Relaxed structures from a DFT study of SiF3 adsorbed on Si-terminated CoSi2(111)

They can include metastable forms and reference structures, such as a clean host or a free molecule. Learned potentials proposed many of the starting structures, and made any amorphous part.

A slab (Co36F3Si73), relaxed in rev-vdW-DF2 with the first 54 atoms held:
112
Lattice="11.3475 0 0 -5.6737 9.8272 0 0 0 27.5" pbc="T T F"
Si 0 2.184 6
Si 3.783 2.184 6
Si 7.565 2.184 6
Si -1.891 5.46 6
Si 1.891 5.46 6
Si 5.674 5.46 6
Si -3.782 8.735 6
Si 0 8.735 6
Si 3.783 8.735 6
Co 1.891 1.092 6.772
Co 5.674 1.092 6.772
Co 9.456 1.092 6.772
Co 0 4.368 6.772
Co 3.783 4.368 6.772
Co 7.565 4.368 6.772
Co -1.891 7.643 6.772
Co 1.891 7.643 6.772
Co 5.674 7.643 6.772
Si 0 0 7.544
Si 3.783 0 7.544
Si 7.565 0 7.544
Si -1.891 3.276 7.544
Si 1.891 3.276 7.544
Si 5.674 3.276 7.544
Si -3.783 6.552 7.544
Si 0 6.552 7.544
Si 3.783 6.552 7.544
Si 1.891 1.092 9.088
Si 5.674 1.092 9.088
Si 9.456 1.092 9.088
Si 0 4.368 9.088
Si 3.783 4.368 9.088
Si 7.565 4.368 9.088
Si -1.891 7.643 9.088
Si 1.891 7.643 9.088
Si 5.674 7.643 9.088
Co 0 0 9.861
Co 3.783 0 9.861
Co 7.565 0 9.861
Co -1.891 3.276 9.861
Co 1.891 3.276 9.861
Co 5.674 3.276 9.861
Co -3.783 6.552 9.861
Co 0 6.552 9.861
Co 3.783 6.552 9.861
Si 0 2.184 10.633
Si 3.783 2.184 10.633
Si 7.565 2.184 10.633
Si -1.891 5.46 10.633
Si 1.891 5.46 10.633
Si 5.674 5.46 10.633
Si -3.782 8.735 10.633
Si 0 8.735 10.633
Si 3.783 8.735 10.633
Si -1.856 3.26 12.191
Si 1.923 3.257 12.191
Si 5.707 3.257 12.188
Si -3.738 6.526 12.197
Si 0.032 6.53 12.191
Si 3.803 6.524 12.197
Si -5.64 9.823 12.197
Si -1.858 9.808 12.188
Si 1.925 9.808 12.188
Co 3.813 2.166 12.928
Co 7.596 2.166 12.928
Co 5.705 5.442 12.931
Co -3.751 8.718 12.931
Co 0.031 8.717 12.928
Co 3.814 8.717 12.93
Co 0.03 2.188 12.956
Co -1.844 5.433 12.957
Co 1.903 5.431 12.956
Si 1.917 1.08 13.708
Si 5.7 1.077 13.699
Si 9.482 1.079 13.707
Si 3.806 4.351 13.708
Si 7.592 4.351 13.708
Si -1.863 7.629 13.708
Si 1.916 7.628 13.707
Si 5.699 7.629 13.705
Si 0.025 4.353 13.792
Si 3.824 2.16 15.234
Si 7.574 2.159 15.235
Si 5.699 5.444 15.249
Si -3.756 8.721 15.249
Si 0.026 8.74 15.235
Si 3.807 8.721 15.247
Si 0.024 2.186 15.276
Si -1.854 5.438 15.277
Si 1.902 5.437 15.276
Co 1.916 1.081 16.006
Co 5.697 1.079 16.005
Co 9.479 1.081 16.005
Co 3.805 4.352 16.006
Co 7.59 4.352 16.007
Co -1.865 7.63 16.007
Co 1.913 7.629 16.005
Co 5.697 7.63 16.006
Co 0.023 4.354 16.256
Si 1.966 3.233 16.679
Si 9.42 3.232 16.678
Si 5.691 3.263 16.702
Si -3.769 6.544 16.692
Si 3.805 6.544 16.688
Si 0.02 6.605 16.678
Si -5.656 9.812 16.688
Si -1.871 9.818 16.702
Si 1.909 9.817 16.701
Si 0.016 4.358 18.544
F 0.006 2.897 19.225
F -1.244 5.097 19.225
F 1.286 5.08 19.226

A slab (Co36F3Si73), relaxed in rev-vdW-DF2 with the first 54 atoms held:
112
Lattice="11.3475 0 0 -5.6737 9.8272 0 0 0 27.5" pbc="T T F"
Si 0 2.184 6
Si 3.783 2.184 6
Si 7.565 2.184 6
Si -1.891 5.46 6
Si 1.891 5.46 6
Si 5.674 5.46 6
Si -3.782 8.735 6
Si 0 8.735 6
Si 3.783 8.735 6
Co 1.891 1.092 6.772
Co 5.674 1.092 6.772
Co 9.456 1.092 6.772
Co 0 4.368 6.772
Co 3.783 4.368 6.772
Co 7.565 4.368 6.772
Co -1.891 7.643 6.772
Co 1.891 7.643 6.772
Co 5.674 7.643 6.772
Si 0 0 7.544
Si 3.783 0 7.544
Si 7.565 0 7.544
Si -1.891 3.276 7.544
Si 1.891 3.276 7.544
Si 5.674 3.276 7.544
Si -3.783 6.552 7.544
Si 0 6.552 7.544
Si 3.783 6.552 7.544
Si 1.891 1.092 9.088
Si 5.674 1.092 9.088
Si 9.456 1.092 9.088
Si 0 4.368 9.088
Si 3.783 4.368 9.088
Si 7.565 4.368 9.088
Si -1.891 7.643 9.088
Si 1.891 7.643 9.088
Si 5.674 7.643 9.088
Co 0 0 9.861
Co 3.783 0 9.861
Co 7.565 0 9.861
Co -1.891 3.276 9.861
Co 1.891 3.276 9.861
Co 5.674 3.276 9.861
Co -3.783 6.552 9.861
Co 0 6.552 9.861
Co 3.783 6.552 9.861
Si 0 2.184 10.633
Si 3.783 2.184 10.633
Si 7.565 2.184 10.633
Si -1.891 5.46 10.633
Si 1.891 5.46 10.633
Si 5.674 5.46 10.633
Si -3.782 8.735 10.633
Si 0 8.735 10.633
Si 3.783 8.735 10.633
Si -1.86 3.257 12.188
Si 1.924 3.257 12.188
Si 5.706 3.272 12.196
Si -3.751 6.534 12.191
Si 0.032 6.533 12.188
Si 3.816 6.536 12.191
Si -5.643 9.806 12.191
Si -1.872 9.801 12.196
Si 1.935 9.802 12.197
Co 0.03 2.166 12.928
Co 3.812 2.167 12.93
Co 7.595 2.167 12.931
Co -1.862 5.442 12.928
Co 1.921 5.442 12.928
Co 0.029 8.718 12.931
Co 5.703 5.465 12.956
Co -3.772 8.708 12.956
Co 3.828 8.709 12.957
Si 1.914 1.077 13.707
Si 5.698 1.078 13.704
Si 9.483 1.078 13.708
Si 0.024 4.353 13.699
Si 3.807 4.355 13.707
Si 7.589 4.356 13.707
Si -1.869 7.628 13.707
Si 1.917 7.627 13.708
Si 5.697 7.63 13.791
Si 0.024 2.189 15.235
Si 3.805 2.171 15.247
Si 7.59 2.17 15.248
Si -1.852 5.437 15.234
Si 1.898 5.436 15.235
Si 0.024 8.72 15.248
Si 5.697 5.462 15.276
Si -3.773 8.714 15.276
Si 3.818 8.714 15.277
Co 1.911 1.078 16.005
Co 5.695 1.079 16.006
Co 9.481 1.079 16.007
Co 0.021 4.355 16.004
Co 3.804 4.357 16.005
Co 7.587 4.357 16.006
Co -1.871 7.629 16.006
Co 1.915 7.628 16.007
Co 5.695 7.631 16.256
Si 0.018 0.054 16.678
Si -1.873 3.268 16.702
Si 1.907 3.266 16.701
Si 5.69 3.261 16.687
Si -3.709 6.509 16.678
Si 0.016 6.539 16.702
Si 3.745 6.508 16.678
Si -1.87 9.82 16.687
Si 1.902 9.821 16.692
Si 5.689 7.634 18.545
F 5.696 6.173 19.226
F -4.396 8.37 19.226
F 4.421 8.359 19.226

A slab (Co36F3Si73), relaxed in rev-vdW-DF2 with the first 54 atoms held:
112
Lattice="11.3475 0 0 -5.6737 9.8272 0 0 0 27.5" pbc="T T F"
Si 0 2.184 6
Si 3.783 2.184 6
Si 7.565 2.184 6
Si -1.891 5.46 6
Si 1.891 5.46 6
Si 5.674 5.46 6
Si -3.782 8.735 6
Si 0 8.735 6
Si 3.783 8.735 6
Co 1.891 1.092 6.772
Co 5.674 1.092 6.772
Co 9.456 1.092 6.772
Co 0 4.368 6.772
Co 3.783 4.368 6.772
Co 7.565 4.368 6.772
Co -1.891 7.643 6.772
Co 1.891 7.643 6.772
Co 5.674 7.643 6.772
Si 0 0 7.544
Si 3.783 0 7.544
Si 7.565 0 7.544
Si -1.891 3.276 7.544
Si 1.891 3.276 7.544
Si 5.674 3.276 7.544
Si -3.783 6.552 7.544
Si 0 6.552 7.544
Si 3.783 6.552 7.544
Si 1.891 1.092 9.088
Si 5.674 1.092 9.088
Si 9.456 1.092 9.088
Si 0 4.368 9.088
Si 3.783 4.368 9.088
Si 7.565 4.368 9.088
Si -1.891 7.643 9.088
Si 1.891 7.643 9.088
Si 5.674 7.643 9.088
Co 0 0 9.861
Co 3.783 0 9.861
Co 7.565 0 9.861
Co -1.891 3.276 9.861
Co 1.891 3.276 9.861
Co 5.674 3.276 9.861
Co -3.783 6.552 9.861
Co 0 6.552 9.861
Co 3.783 6.552 9.861
Si 0 2.184 10.633
Si 3.783 2.184 10.633
Si 7.565 2.184 10.633
Si -1.891 5.46 10.633
Si 1.891 5.46 10.633
Si 5.674 5.46 10.633
Si -3.782 8.735 10.633
Si 0 8.735 10.633
Si 3.783 8.735 10.633
Si -1.859 3.259 12.194
Si 1.923 3.258 12.19
Si 5.706 3.258 12.193
Si -3.752 6.534 12.176
Si 0.03 6.532 12.194
Si 3.816 6.531 12.193
Si -5.639 9.809 12.193
Si -1.86 9.809 12.193
Si 1.924 9.808 12.188
Co 0.03 2.168 12.943
Co 3.809 2.168 12.943
Co 7.594 2.161 12.929
Co 1.92 5.441 12.943
Co 0.035 8.722 12.929
Co 3.808 8.721 12.927
Co -1.863 5.444 12.951
Co 5.703 5.441 12.952
Co -3.752 8.72 12.952
Si 1.915 1.081 13.713
Si 5.697 1.079 13.71
Si 9.48 1.078 13.708
Si 7.589 4.347 13.694
Si 0.025 4.354 13.71
Si 3.804 4.354 13.713
Si -1.862 7.633 13.694
Si 1.916 7.63 13.708
Si 5.692 7.633 13.692
Si 7.588 2.158 15.24
Si 0.034 8.729 15.24
Si 3.794 8.729 15.241
Si 0.021 2.17 15.261
Si 3.808 2.17 15.261
Si -1.869 5.447 15.276
Si 1.914 5.449 15.261
Si 5.697 5.447 15.275
Si -3.759 8.723 15.275
Co 1.912 1.081 16.019
Co 5.7 1.077 16.015
Co 9.472 1.077 16.013
Co 7.585 4.333 15.979
Co 0.02 4.356 16.016
Co 3.803 4.356 16.019
Co -1.851 7.644 15.979
Co 1.912 7.638 16.013
Co 5.675 7.643 15.975
Si -1.878 3.259 16.676
Si 1.906 3.268 16.688
Si 5.692 3.259 16.676
Si -3.766 6.542 16.661
Si 0.021 6.549 16.676
Si 3.793 6.549 16.676
Si -5.666 9.82 16.676
Si -1.867 9.821 16.676
Si 1.906 9.819 16.706
Si -3.764 6.542 18.981
F -2.478 5.812 19.582
F 6.308 5.794 19.582
F -3.774 8.021 19.583
